Relaxed point defects in La4Cu4O4SeS3 (P4mm)

Each is one defect in a periodic cell, named by the atoms that it adds and removes. Nearby atoms may have rearranged, and its site needn't be the most stable one. Unless it was free, the lattice is the bulk crystal's, which may come from another functional.

La in place of one O atom (Cu16La17O15S12Se4, charge +1, atomic moments summing to 1.3 μB), relaxed in r2SCAN:
64
Lattice="-11.3236 0 0 0 -11.3236 0 -5.6618 -5.6618 8.5961" pbc="T T T"
La -8.528 -8.536 0.029
O -9.924 -1.42 1.098
O -4.251 -9.902 1.23
O -1.409 -9.898 1.155
O -7.08 -7.082 1.192
O -4.256 -7.056 1.193
O -1.417 -7.023 1.245
O -9.898 -4.254 1.235
O -7.051 -4.258 1.199
O -4.241 -4.242 1.165
O -1.403 -4.216 1.218
O -4.225 -1.406 1.22
O -1.353 -1.342 1.211
O -7.097 -9.918 1.25
O -9.92 -7.091 1.251
O -7.034 -1.416 1.255
La -10.974 -10.994 2.118
La -2.923 -11.315 2.499
La -5.658 -8.453 2.457
La -8.452 -5.654 2.462
La -2.87 -5.619 2.456
La -11.31 -2.911 2.492
La -5.626 -2.867 2.458
La -8.179 -11.378 2.703
La -11.373 -8.176 2.673
S -8.513 -8.493 4.078
S -2.813 -8.476 4.091
S -8.477 -2.82 4.09
S -2.841 -2.827 4.079
Se -5.585 -11.295 4.192
Se -5.659 -5.659 4.235
Se -11.325 -5.582 4.195
Se -11.421 -11.423 4.89
Cu -7.217 -7.215 5.501
Cu -4.101 -7.212 5.518
Cu -7.192 -4.085 5.521
Cu -4.114 -4.108 5.534
Cu -7.032 -12.79 5.642
Cu -4.241 -12.829 5.614
Cu -7.164 -9.824 5.588
Cu -4.117 -9.847 5.632
Cu -9.746 -9.736 5.64
Cu -9.849 -7.132 5.569
Cu -12.854 -4.208 5.648
Cu -9.818 -4.149 5.61
Cu -9.63 -12.926 5.699
Cu -12.914 -9.637 5.679
Cu -12.789 -7.046 5.659
Cu -13.043 -13.023 5.795
S -5.655 -8.511 6.846
S -5.655 -14.2 6.919
S -8.383 -11.32 6.948
S -14.195 -5.662 6.913
S -8.5 -5.67 6.855
S -11.328 -14.27 6.977
S -14.261 -11.343 6.999
S -11.309 -8.395 6.95
La -5.749 -5.78 7.953
La -11.33 -11.334 8.469
La -5.644 -11.317 8.532
La -11.324 -5.65 8.54
La -8.47 -14.147 8.584
La -14.138 -8.479 8.581
La -8.461 -8.457 8.579

La in place of one O atom (Cu16La17O15S12Se4, charge +3), relaxed in r2SCAN:
64
Lattice="-11.3236 0 0 0 -11.3236 0 -5.6618 -5.6618 8.5961" pbc="T T T"
O -7.097 -9.925 1.216
O -4.234 -9.916 1.217
O -9.917 -7.084 1.225
O -7.075 -7.079 1.174
O -4.251 -7.067 1.175
O -1.413 -7.009 1.232
O -7.062 -4.254 1.179
O -9.908 -4.232 1.219
O -4.242 -4.246 1.156
O -1.407 -4.224 1.215
O -7.013 -1.421 1.238
O -4.227 -1.412 1.217
O -9.869 -1.331 1.25
O -1.321 -1.318 1.202
O -1.339 -9.854 1.311
La -11.126 -11.129 2.245
La -5.654 -8.443 2.437
La -8.438 -5.649 2.443
La -3.031 -11.339 2.521
La -2.897 -5.626 2.451
La -11.339 -3.021 2.513
La -5.626 -2.898 2.453
La -8.118 -11.385 2.627
La -11.371 -8.107 2.622
S -8.541 -8.523 4.035
S -2.838 -8.458 4.072
S -8.482 -2.82 4.089
S -2.849 -2.835 4.08
Se -5.61 -11.305 4.219
Se -5.677 -5.68 4.244
Se -11.322 -5.59 4.229
Se -11.388 -11.388 5.001
Cu -7.248 -7.246 5.488
Cu -4.099 -7.209 5.518
Cu -7.166 -4.073 5.486
Cu -4.116 -4.113 5.53
Cu -7.043 -12.811 5.644
Cu -4.241 -12.835 5.614
Cu -7.155 -9.822 5.592
Cu -4.15 -9.819 5.625
Cu -9.837 -7.132 5.586
Cu -9.616 -12.951 5.705
Cu -9.701 -9.697 5.652
Cu -12.956 -9.597 5.653
Cu -12.798 -7.038 5.663
Cu -12.861 -4.21 5.654
Cu -9.781 -4.175 5.652
Cu -13.036 -13.022 5.765
S -5.651 -14.214 6.936
S -8.379 -11.321 6.948
S -5.666 -8.492 6.857
S -11.32 -8.393 6.941
S -14.213 -5.662 6.928
S -8.468 -5.68 6.866
S -11.319 -14.273 6.959
S -14.262 -11.326 6.965
La -5.73 -5.765 7.912
La -11.319 -11.328 8.443
La -5.647 -11.306 8.488
La -11.305 -5.656 8.491
La -14.153 -14.159 8.579
La -8.462 -14.14 8.594
La -14.131 -8.475 8.585
La -8.464 -8.463 8.57

La in place of one O atom (Cu16La17O15S12Se4, charge +5), loosely relaxed in r2SCAN:
64
Lattice="-11.3236 0 0 0 -11.3236 0 -5.6618 -5.6618 8.5961" pbc="T T T"
La -2.846 -8.414 0.071
La -8.417 -2.842 0.081
O -1.115 -1.108 0.993
O -4.28 -9.908 1.242
O -9.908 -4.272 1.246
O -4.223 -4.222 1.197
O -1.402 -4.136 1.217
O -4.145 -1.402 1.223
O -7.301 -9.967 1.283
O -9.96 -7.281 1.275
O -7.077 -7.078 1.252
O -4.267 -7.056 1.303
O -1.445 -6.939 1.309
O -7.056 -4.264 1.309
O -6.949 -1.446 1.323
La -10.793 -10.779 1.432
O -1.382 -9.718 1.434
O -9.726 -1.371 1.446
La -2.859 -11.303 2.492
La -5.681 -8.49 2.5
La -8.493 -5.671 2.499
La -2.875 -5.549 2.513
La -5.554 -2.869 2.52
La -11.31 -2.848 2.493
La -11.525 -8.053 2.85
La -8.07 -11.528 2.87
S -8.707 -8.698 3.986
S -2.815 -8.541 4.134
S -2.796 -2.799 4.138
Se -11.316 -11.315 4.233
S -8.548 -2.82 4.154
Se -5.528 -11.374 4.281
Se -5.752 -5.753 4.3
Se -11.393 -5.522 4.281
Cu -7.466 -7.425 5.303
Cu -7.163 -3.951 5.448
Cu -3.951 -7.193 5.471
Cu -7.226 -9.957 5.605
Cu -10.01 -7.211 5.597
Cu -4.058 -4.051 5.581
Cu -12.794 -12.805 5.651
Cu -9.853 -12.796 5.652
Cu -4.123 -12.804 5.673
Cu -4.019 -9.862 5.665
Cu -12.792 -9.847 5.652
Cu -9.826 -9.828 5.72
Cu -12.747 -7.066 5.743
Cu -12.834 -4.148 5.713
Cu -9.839 -4.062 5.69
Cu -7.034 -12.755 5.765
S -5.698 -8.662 6.73
S -8.653 -5.745 6.736
S -5.651 -14.3 6.981
S -11.343 -14.138 6.981
S -14.119 -11.355 6.985
S -8.506 -11.377 6.951
S -11.368 -8.524 6.962
S -14.29 -5.67 6.973
La -5.969 -5.988 7.295
La -14.027 -14.025 8.515
La -11.308 -11.31 8.57
La -5.659 -11.318 8.579
La -8.48 -8.473 8.553
La -11.331 -5.662 8.587

La in place of one O atom (Cu16La17O15S12Se4, charge -1), loosely relaxed in r2SCAN:
64
Lattice="-11.3236 0 0 0 -11.3236 0 -5.6618 -5.6618 8.5961" pbc="T T T"
La -11.299 -5.672 0.01
La -8.567 -8.527 0.094
O -1.538 -10.081 0.8
O -10.047 -1.451 0.937
O -1.42 -1.411 1.122
O -4.275 -9.886 1.244
O -7.057 -4.239 1.241
O -4.252 -4.245 1.227
O -1.409 -4.229 1.225
O -4.26 -1.411 1.204
O -7.089 -9.876 1.272
O -7.074 -7.066 1.273
O -1.396 -7.068 1.284
O -9.861 -7.011 1.277
O -4.249 -7.049 1.257
O -9.892 -4.227 1.268
O -7.093 -1.385 1.278
La -10.971 -10.735 1.908
La -2.858 -11.301 2.427
La -11.305 -2.775 2.45
La -5.659 -8.465 2.505
La -8.468 -5.618 2.522
La -2.82 -5.639 2.49
La -5.66 -2.815 2.488
La -8.308 -11.244 2.759
La -11.23 -8.18 2.866
Se -5.574 -11.321 4.137
S -2.744 -8.553 4.076
S -8.487 -8.514 4.12
S -8.484 -2.787 4.088
S -2.826 -2.789 4.085
Se -11.344 -5.5 4.195
Se -5.625 -5.649 4.286
Se -11.35 -11.451 4.665
Cu -4.016 -7.296 5.508
Cu -7.189 -7.245 5.455
Cu -7.036 -12.715 5.629
Cu -7.175 -9.918 5.595
Cu -4.053 -9.917 5.581
Cu -9.923 -7.161 5.595
Cu -12.722 -7.118 5.636
Cu -4.071 -4.064 5.575
Cu -7.238 -4.013 5.57
Cu -9.663 -12.895 5.689
Cu -4.206 -12.776 5.653
Cu -12.841 -9.751 5.694
Cu -9.775 -9.779 5.653
Cu -12.845 -4.178 5.687
Cu -9.861 -4.097 5.658
Cu -12.977 -12.983 5.791
S -5.628 -8.619 6.786
S -8.556 -5.712 6.774
S -5.639 -14.178 6.906
S -14.165 -5.698 6.886
S -11.34 -14.232 7.028
S -14.197 -11.341 7.017
S -8.409 -11.336 7
S -11.318 -8.46 6.992
La -5.785 -5.922 7.86
La -11.367 -16.955 8.585
La -8.477 -14.127 8.584
La -11.346 -11.351 8.57
La -14.163 -8.463 8.59
La -8.503 -8.499 8.578

La in place of one O atom (Cu16La17O15S12Se4, charge -3), loosely relaxed in r2SCAN:
64
Lattice="-11.3236 0 0 0 -11.3236 0 -5.6618 -5.6618 8.5961" pbc="T T T"
La -5.678 -11.286 0.005
La -11.281 -5.675 0
La -8.603 -8.604 0.137
O -1.503 -10.08 0.776
O -10.032 -1.49 0.885
O -1.41 -1.425 1.036
O -4.249 -4.253 1.229
O -1.404 -4.24 1.205
O -4.231 -1.409 1.193
O -7.031 -9.861 1.297
O -4.241 -9.873 1.277
O -7.066 -7.066 1.339
O -4.249 -7.052 1.278
O -1.387 -7.082 1.279
O -9.848 -7.019 1.277
O -9.878 -4.251 1.284
O -7.052 -4.248 1.283
O -7.072 -1.38 1.292
La -10.838 -10.788 1.753
La -2.774 -11.302 2.385
La -11.297 -2.775 2.398
La -5.635 -8.472 2.541
La -8.476 -5.627 2.545
La -2.798 -5.643 2.476
La -5.636 -2.796 2.476
La -8.291 -11.206 2.808
La -11.197 -8.258 2.808
S -2.793 -2.79 4.008
Se -5.53 -11.338 4.109
S -2.721 -8.543 4.068
S -8.538 -2.749 4.078
S -8.525 -8.529 4.171
Se -11.362 -5.527 4.157
Se -5.662 -5.663 4.409
Se -11.39 -11.41 4.553
Cu -3.993 -9.965 5.53
Cu -4.004 -7.315 5.527
Cu -7.065 -12.68 5.603
Cu -12.696 -7.118 5.649
Cu -9.999 -3.972 5.599
Cu -7.34 -3.993 5.585
Cu -3.98 -3.964 5.572
Cu -13.01 -13.014 5.726
Cu -9.727 -12.812 5.713
Cu -4.194 -12.692 5.74
Cu -7.163 -9.939 5.667
Cu -9.844 -9.848 5.676
Cu -12.817 -9.737 5.711
Cu -7.349 -7.339 5.654
Cu -9.963 -7.183 5.653
Cu -12.775 -4.194 5.76
S -5.651 -14.14 6.84
S -5.487 -8.784 6.848
S -8.783 -5.521 6.816
S -14.148 -5.681 6.875
S -8.427 -11.351 7.03
S -14.103 -11.347 7.023
S -11.336 -8.477 7.037
S -11.387 -14.129 7.054
La -5.921 -5.924 7.656
La -8.479 -8.494 8.513
La -8.475 -14.151 8.564
La -11.365 -11.365 8.595
La -14.153 -8.469 8.577

La in place of one O atom (Cu16La17O15S12Se4, charge +2, atomic moments summing to 0.7 μB), loosely relaxed in r2SCAN:
64
Lattice="-11.3236 0 0 0 -11.3236 0 -5.6618 -5.6618 8.5961" pbc="T T T"
O -7.117 -9.911 1.191
O -4.259 -9.905 1.192
O -9.907 -7.107 1.198
O -7.078 -7.078 1.154
O -4.248 -7.073 1.165
O -1.419 -7.027 1.199
O -9.903 -4.259 1.192
O -7.073 -4.246 1.167
O -4.239 -4.24 1.151
O -1.413 -4.247 1.186
O -7.029 -1.423 1.195
O -4.25 -1.416 1.184
O -1.322 -9.891 1.299
O -1.355 -1.354 1.26
O -9.901 -1.318 1.25
La -5.667 -8.446 2.419
La -8.447 -5.661 2.422
La -2.887 -5.639 2.428
La -5.642 -2.884 2.427
La -3.049 -11.332 2.493
La -11.329 -3.044 2.485
La -8.182 -11.38 2.571
La -11.223 -11.226 2.581
La -11.366 -8.176 2.571
S -8.481 -8.466 4.047
S -2.875 -8.431 4.069
S -2.863 -2.851 4.088
S -8.461 -2.848 4.075
Se -5.622 -11.305 4.199
Se -5.674 -5.662 4.158
Se -11.325 -5.615 4.21
Se -11.334 -11.333 5.336
Cu -7.178 -7.19 5.524
Cu -4.157 -7.139 5.526
Cu -4.166 -4.162 5.537
Cu -7.132 -4.117 5.508
Cu -7.019 -12.852 5.631
Cu -4.247 -12.841 5.601
Cu -7.082 -9.806 5.59
Cu -4.156 -9.806 5.617
Cu -9.624 -9.631 5.608
Cu -12.946 -9.544 5.588
Cu -9.808 -7.078 5.585
Cu -12.862 -4.23 5.63
Cu -9.769 -4.203 5.64
Cu -13.037 -13.03 5.713
Cu -9.572 -12.984 5.657
Cu -12.864 -7.017 5.653
S -11.315 -14.313 6.944
S -5.641 -14.234 6.948
S -8.314 -11.328 6.93
S -5.644 -8.452 6.889
S -11.32 -8.316 6.927
S -8.426 -5.66 6.893
S -14.237 -5.642 6.95
S -14.304 -11.33 6.957
La -5.712 -5.737 8.137
La -14.148 -14.15 8.539
La -11.316 -11.32 8.46
La -5.65 -11.326 8.465
La -11.321 -5.654 8.465
La -8.447 -14.169 8.588
La -14.162 -8.459 8.574
La -8.458 -8.458 8.566

La in place of one O atom (Cu16La17O15S12Se4, charge +4, atomic moments summing to 0.5 μB), loosely relaxed in r2SCAN:
64
Lattice="-11.3236 0 0 0 -11.3236 0 -5.6618 -5.6618 8.5961" pbc="T T T"
La -2.833 -8.439 0.02
La -8.437 -2.839 0.019
O -1.251 -1.238 1.126
O -4.251 -9.909 1.224
O -7.082 -7.084 1.217
O -4.264 -7.053 1.237
O -7.051 -4.266 1.241
O -9.906 -4.245 1.23
O -4.236 -4.238 1.178
O -1.408 -4.182 1.22
O -4.191 -1.409 1.222
O -7.136 -9.945 1.256
O -1.391 -9.768 1.342
O -9.943 -7.125 1.264
O -1.437 -6.964 1.262
O -9.792 -1.368 1.292
O -6.975 -1.442 1.267
La -11.013 -10.996 1.923
La -2.966 -11.316 2.515
La -5.66 -8.464 2.474
La -8.462 -5.654 2.478
La -2.896 -5.586 2.488
La -11.324 -2.954 2.508
La -5.59 -2.892 2.489
La -8.066 -11.461 2.714
La -11.458 -8.046 2.715
S -8.629 -8.616 3.994
S -2.82 -8.502 4.092
S -8.506 -2.815 4.092
S -2.827 -2.819 4.092
Se -5.57 -11.326 4.236
Se -11.347 -5.56 4.252
Se -5.709 -5.713 4.358
Se -11.397 -11.414 4.623
Cu -7.367 -7.363 5.428
Cu -4.005 -7.226 5.508
Cu -7.224 -4.008 5.499
Cu -7.176 -9.909 5.586
Cu -9.917 -7.171 5.588
Cu -4.06 -4.055 5.57
Cu -12.961 -12.956 5.747
Cu -9.673 -12.885 5.667
Cu -7.038 -12.778 5.673
Cu -4.195 -12.796 5.66
Cu -4.097 -9.855 5.659
Cu -9.768 -9.775 5.667
Cu -12.882 -9.678 5.655
Cu -12.751 -7.068 5.716
Cu -12.825 -4.178 5.69
Cu -9.848 -4.105 5.662
S -5.689 -8.558 6.785
S -8.545 -5.702 6.789
S -5.654 -14.223 6.928
S -8.443 -11.338 6.946
S -14.206 -5.665 6.924
S -11.327 -14.193 6.983
S -14.187 -11.335 6.984
S -11.323 -8.472 6.952
La -5.803 -5.837 7.574
La -11.32 -11.326 8.499
La -5.65 -11.303 8.529
La -11.303 -5.654 8.532
La -14.12 -14.121 8.585
La -8.47 -8.464 8.564

La in place of one O atom (Cu16La17O15S12Se4, charge -2, atomic moments summing to 0.5 μB), loosely relaxed in r2SCAN:
64
Lattice="-11.3236 0 0 0 -11.3236 0 -5.6618 -5.6618 8.5961" pbc="T T T"
La -5.685 -11.295 0.008
La -11.287 -5.677 0.004
La -8.615 -8.617 0.144
O -1.488 -10.085 0.796
O -10.055 -1.473 0.888
O -1.434 -1.442 1.066
O -4.254 -4.254 1.231
O -1.413 -4.239 1.207
O -4.241 -1.416 1.202
O -7.027 -9.871 1.291
O -4.231 -9.887 1.258
O -7.072 -7.071 1.31
O -4.245 -7.056 1.258
O -1.387 -7.081 1.285
O -9.859 -7.014 1.274
O -9.891 -4.232 1.27
O -7.059 -4.245 1.263
O -7.083 -1.385 1.293
La -10.805 -10.739 1.815
La -2.777 -11.305 2.398
La -11.304 -2.767 2.414
La -5.633 -8.472 2.517
La -8.477 -5.624 2.526
La -2.81 -5.647 2.476
La -5.65 -2.806 2.481
La -8.263 -11.201 2.835
La -11.198 -8.224 2.836
Se -5.525 -11.332 4.126
S -2.732 -8.535 4.069
S -8.525 -2.771 4.091
S -2.814 -2.803 4.08
S -8.514 -8.502 4.172
Se -11.368 -5.507 4.171
Se -5.644 -5.651 4.337
Se -11.418 -11.438 4.602
Cu -4.011 -9.948 5.549
Cu -4.013 -7.304 5.519
Cu -7.236 -7.234 5.506
Cu -7.041 -12.686 5.641
Cu -7.174 -9.914 5.613
Cu -9.971 -7.161 5.618
Cu -12.726 -7.09 5.615
Cu -4.061 -4.056 5.582
Cu -9.916 -4.042 5.608
Cu -7.262 -3.981 5.574
Cu -9.72 -12.839 5.713
Cu -4.191 -12.778 5.665
Cu -9.841 -9.831 5.65
Cu -12.832 -9.728 5.715
Cu -12.83 -4.161 5.725
Cu -12.978 -12.978 5.803
S -5.575 -8.689 6.79
S -8.664 -5.629 6.782
S -5.656 -14.152 6.884
S -14.164 -5.69 6.893
S -11.346 -14.198 7.047
S -14.169 -11.339 7.029
S -8.429 -11.336 7.004
S -11.336 -8.462 7.01
La -5.893 -5.925 7.786
La -8.516 -8.519 8.547
La -8.458 -14.148 8.577
La -11.367 -11.368 8.584
La -14.154 -8.455 8.587

La in place of one S atom (Cu16La17O16S11Se4, charge +1), loosely relaxed in r2SCAN:
64
Lattice="-11.3236 0 0 0 -11.3236 0 -5.6618 -5.6618 8.5961" pbc="T T T"
La -8.49 -8.557 0.002
La -11.271 0 0.001
O -1.408 -7.052 1.035
O -4.245 -7.046 1.047
O -4.22 -4.299 1.027
O -1.467 -4.308 0.983
O -9.875 -7.062 1.209
O -7.101 -7.056 1.206
O -9.886 -4.225 1.218
O -7.107 -4.222 1.217
O -4.246 -9.955 1.284
O -1.403 -9.958 1.28
O -9.904 -9.907 1.286
O -7.074 -9.905 1.279
O -9.9 -1.393 1.286
O -7.083 -1.388 1.278
O -4.256 -1.383 1.294
O -1.404 -1.392 1.283
La -11.335 -8.454 2.455
La -5.649 -8.451 2.451
La -11.334 -2.837 2.454
La -5.658 -2.832 2.461
La -8.495 -11.297 2.625
La -2.824 -11.337 2.607
La -8.493 -5.654 2.555
La -2.834 -5.609 2.649
S -8.49 -8.388 4.041
S -8.486 -2.923 4.028
S -2.831 -8.411 4.069
Se -11.357 -5.641 4.115
Se -5.625 -5.642 4.116
S -2.823 -2.897 4.077
Se -11.314 -11.323 4.309
Se -5.666 -11.324 4.268
Cu -9.853 -7.201 5.532
Cu -7.118 -7.221 5.534
Cu -7.117 -4.094 5.536
Cu -12.824 -12.917 5.589
Cu -4.167 -12.903 5.556
Cu -12.821 -9.718 5.561
Cu -4.155 -9.73 5.572
Cu -12.822 -7.087 5.602
Cu -4.177 -7.102 5.585
Cu -12.815 -4.215 5.609
Cu -9.832 -4.153 5.556
Cu -4.174 -4.198 5.601
Cu -9.694 -12.818 5.721
Cu -7.282 -12.726 5.729
Cu -9.662 -9.854 5.848
Cu -7.282 -9.91 5.778
S -14.151 -11.315 6.806
S -8.474 -5.674 6.824
S -11.351 -14.219 6.906
S -5.604 -14.219 6.917
S -11.375 -8.399 6.905
S -5.617 -8.428 6.901
S -14.158 -5.655 6.942
La -8.495 -11.544 8.125
La -8.491 -14.487 8.53
La -16.684 -11.288 8.472
La -11.619 -11.27 8.473
La -8.509 -8.255 8.516
La -14.16 -8.396 8.589
La -11.366 -5.662 8.594

La in place of one S atom (Cu16La17O16S11Se4, charge +3), relaxed in r2SCAN:
64
Lattice="-11.3236 0 0 0 -11.3236 0 -5.6618 -5.6618 8.5961" pbc="T T T"
La -11.302 -11.308 0.002
La -5.676 -11.309 0.009
La -11.298 -5.687 0.014
La -5.678 -5.684 0.005
O -4.209 -9.91 1.2
O -1.453 -9.916 1.197
O -4.212 -7.076 1.207
O -1.452 -7.075 1.205
O -4.25 -4.252 1.215
O -1.411 -4.251 1.209
O -9.911 -4.21 1.207
O -7.073 -4.209 1.198
O -9.91 -1.451 1.207
O -7.077 -1.453 1.199
O -4.25 -1.415 1.215
O -1.41 -1.413 1.213
O -9.858 -9.858 1.493
O -7.132 -9.853 1.472
O -9.859 -7.126 1.508
O -7.127 -7.126 1.5
La -8.486 -11.651 2.548
La -2.834 -11.384 2.477
La -2.828 -5.601 2.48
La -11.387 -2.832 2.48
La -5.606 -2.828 2.481
La -11.673 -8.5 2.551
La -5.333 -8.5 2.551
La -8.487 -5.313 2.556
La -8.509 -8.475 2.854
Se -11.299 -11.285 4.213
Se -5.697 -11.289 4.198
Se -11.295 -5.691 4.203
Se -5.7 -5.686 4.215
S -2.825 -2.836 4.17
S -2.832 -8.5 4.264
S -8.489 -2.829 4.265
Cu -4.209 -12.776 5.547
Cu -12.78 -12.785 5.56
Cu -9.906 -12.813 5.623
Cu -9.721 -9.725 5.577
Cu -7.266 -9.719 5.583
Cu -9.719 -7.266 5.588
Cu -7.261 -7.264 5.578
Cu -4.17 -7.079 5.621
Cu -12.765 -4.22 5.593
Cu -4.2 -4.204 5.559
Cu -7.066 -12.806 5.655
Cu -12.807 -9.89 5.655
Cu -4.179 -9.923 5.655
Cu -12.798 -7.082 5.666
Cu -9.907 -4.187 5.667
Cu -7.097 -4.176 5.655
S -8.494 -11.361 6.91
S -11.337 -8.493 6.923
S -5.623 -8.492 6.908
S -8.492 -5.648 6.922
S -11.382 -14.153 6.977
S -5.587 -14.158 6.977
S -14.15 -11.399 6.978
S -14.156 -5.604 6.975
La -14.136 -14.175 8.326
La -8.493 -14.151 8.472
La -14.16 -8.492 8.469
La -8.488 -8.498 8.514

La in place of one S atom (Cu16La17O16S11Se4, charge +5), loosely relaxed in r2SCAN:
64
Lattice="-11.3236 0 0 0 -11.3236 0 -5.6618 -5.6618 8.5961" pbc="T T T"
La -11.234 -11.321 0.029
La -5.747 -11.326 0.028
La -8.49 -8.583 0.021
La -8.487 -2.738 0.024
O -4.16 -6.994 0.8
O -1.497 -6.993 0.774
O -4.165 -4.323 0.838
O -1.495 -4.326 0.8
O -9.905 -9.905 1.318
O -7.073 -9.901 1.321
O -4.243 -9.946 1.308
O -1.423 -9.947 1.298
O -9.871 -7.068 1.263
O -7.109 -7.069 1.266
O -9.873 -4.249 1.268
O -7.115 -4.248 1.269
O -9.911 -1.418 1.319
O -7.073 -1.418 1.326
O -4.243 -1.374 1.308
O -1.424 -1.379 1.296
La -11.359 -8.456 2.402
La -5.623 -8.446 2.421
La -11.364 -2.869 2.418
La -5.626 -2.873 2.429
La -8.5 -11.317 2.629
La -8.49 -5.659 2.607
La -2.857 -5.638 2.599
La -2.828 -11.322 2.651
Se -11.416 -5.663 4.037
Se -5.583 -5.653 4.047
S -2.83 -8.384 4.052
S -2.812 -2.922 4.058
S -8.492 -14.125 4.306
Se -11.27 -11.316 4.323
Se -5.719 -11.312 4.329
S -8.501 -8.502 4.294
Cu -10.161 -13.12 5.438
Cu -10.16 -9.53 5.449
Cu -6.838 -9.515 5.434
Cu -6.812 -13.112 5.451
Cu -4.119 -12.959 5.52
Cu -12.86 -9.692 5.529
Cu -4.13 -9.695 5.545
Cu -7.027 -4.314 5.538
Cu -12.837 -12.941 5.569
Cu -12.789 -7.096 5.629
Cu -4.159 -7.076 5.598
Cu -9.975 -6.996 5.552
Cu -6.983 -6.979 5.584
Cu -9.999 -4.343 5.58
Cu -12.818 -4.245 5.607
Cu -4.161 -4.246 5.604
S -14.147 -11.322 6.742
S -8.492 -5.668 6.813
S -11.385 -14.231 6.975
S -5.581 -14.23 6.97
S -11.378 -8.434 6.984
S -5.59 -8.422 6.967
S -14.144 -5.671 6.954
La -8.476 -11.336 7.995
La -8.496 -14.537 8.511
La -16.595 -11.322 8.454
La -11.691 -11.313 8.471
La -8.506 -8.127 8.513

La in place of one S atom (Cu16La17O16S11Se4, charge -1, atomic moments summing to 1.3 μB), loosely relaxed in r2SCAN:
64
Lattice="-11.3236 0 0 0 -11.3236 0 -5.6618 -5.6618 8.5961" pbc="T T T"
O -4.224 -9.924 1.23
O -1.442 -9.931 1.209
O -1.448 -7.057 1.248
O -4.226 -7.045 1.233
O -9.929 -4.231 1.207
O -7.057 -4.226 1.22
O -4.236 -4.224 1.156
O -1.425 -4.231 1.155
O -9.921 -1.461 1.21
O -7.07 -1.456 1.197
O -4.238 -1.422 1.161
O -1.422 -1.423 1.151
O -9.893 -9.914 1.281
O -7.084 -9.904 1.314
O -9.901 -7.112 1.427
O -7.105 -7.107 1.43
La -2.827 -11.387 2.449
La -8.492 -11.581 2.488
La -11.573 -8.483 2.542
La -2.831 -5.576 2.459
La -8.495 -5.454 2.538
La -11.394 -2.842 2.451
La -5.596 -2.825 2.455
La -5.42 -8.476 2.551
La -8.491 -8.678 3.092
S -2.821 -2.78 4.109
Se -11.333 -11.341 4.18
Se -5.66 -11.346 4.22
S -2.833 -8.5 4.214
Se -11.401 -5.592 4.224
Se -5.583 -5.544 4.188
S -8.504 -2.827 4.203
Cu -9.227 -6.812 5.254
Cu -7.729 -10.179 5.432
Cu -6.998 -7.75 5.445
Cu -9.952 -9.2 5.529
Cu -12.804 -12.758 5.603
Cu -9.866 -12.775 5.647
Cu -7.12 -12.831 5.638
Cu -4.16 -12.822 5.573
Cu -12.754 -9.877 5.592
Cu -4.165 -9.907 5.627
Cu -4.231 -7.096 5.574
Cu -9.885 -4.178 5.624
Cu -7.133 -4.206 5.641
Cu -12.837 -4.109 5.583
Cu -4.146 -4.148 5.604
Cu -12.833 -7.102 5.655
S -5.596 -14.151 6.971
S -11.386 -14.12 6.97
S -14.168 -11.378 6.977
S -11.491 -8.506 7.026
S -5.501 -8.477 6.996
S -14.147 -5.6 6.957
S -8.457 -11.557 7.115
S -8.533 -5.479 7.05
La -8.494 -8.488 8.425
La -14.156 -14.159 8.516
La -8.495 -14.16 8.527
La -14.161 -8.523 8.493
La -5.637 -5.639 8.546
La -11.337 -16.952 8.561
La -16.971 -11.37 8.591
La -11.35 -11.35 8.591

La in place of one S atom (Cu16La17O16S11Se4, charge -3), loosely relaxed in r2SCAN:
64
Lattice="-11.3236 0 0 0 -11.3236 0 -5.6618 -5.6618 8.5961" pbc="T T T"
O -1.41 -7.058 1.086
O -4.266 -9.944 1.22
O -1.403 -9.914 1.198
O -9.874 -7.069 1.154
O -7.091 -7.114 1.224
O -4.215 -4.269 1.169
O -1.414 -4.27 1.183
O -9.867 -4.246 1.163
O -7.069 -4.218 1.222
O -4.242 -1.399 1.2
O -1.413 -1.396 1.175
O -9.893 -9.914 1.269
O -7.079 -9.941 1.272
O -4.257 -7.114 1.302
O -9.883 -1.404 1.251
O -7.06 -1.398 1.266
La -11.344 -8.453 2.417
La -11.352 -2.864 2.401
La -2.817 -11.319 2.486
La -5.664 -8.512 2.528
La -2.819 -5.669 2.519
La -8.481 -5.647 2.49
La -5.625 -2.831 2.477
La -8.5 -11.337 2.59
S -8.46 -8.281 3.914
S -8.398 -2.959 3.92
Se -11.428 -11.324 4.05
S -2.785 -8.439 4.074
Se -5.637 -5.658 4.126
Se -11.316 -5.64 4.117
S -2.807 -2.859 4.074
Se -5.548 -11.295 4.195
Cu -7.698 -9.891 5.408
Cu -4.146 -12.889 5.542
Cu -12.768 -9.784 5.546
Cu -9.801 -7.247 5.511
Cu -12.863 -4.253 5.531
Cu -12.733 -12.844 5.57
Cu -4.112 -9.752 5.556
Cu -7.086 -7.332 5.602
Cu -12.814 -7.068 5.554
Cu -4.106 -7.062 5.556
Cu -4.12 -4.271 5.551
Cu -7.074 -4.093 5.595
Cu -9.702 -3.897 5.591
Cu -7.652 -12.904 5.68
Cu -10.145 -10.15 5.951
Cu -10.036 -12.614 6.159
S -14.079 -11.328 6.843
S -8.47 -5.652 6.813
S -11.455 -14.326 6.903
S -5.476 -14.29 6.909
S -5.46 -8.351 6.927
S -11.415 -8.338 6.888
S -14.129 -5.663 6.967
La -8.254 -11.126 7.794
La -16.745 -11.343 8.377
La -8.527 -8.342 8.436
La -8.531 -14.237 8.542
La -16.935 -5.653 8.546
La -11.359 -5.658 8.541
La -14.126 -14.224 8.571
La -11.411 -11.362 8.585
La -14.122 -8.43 8.559
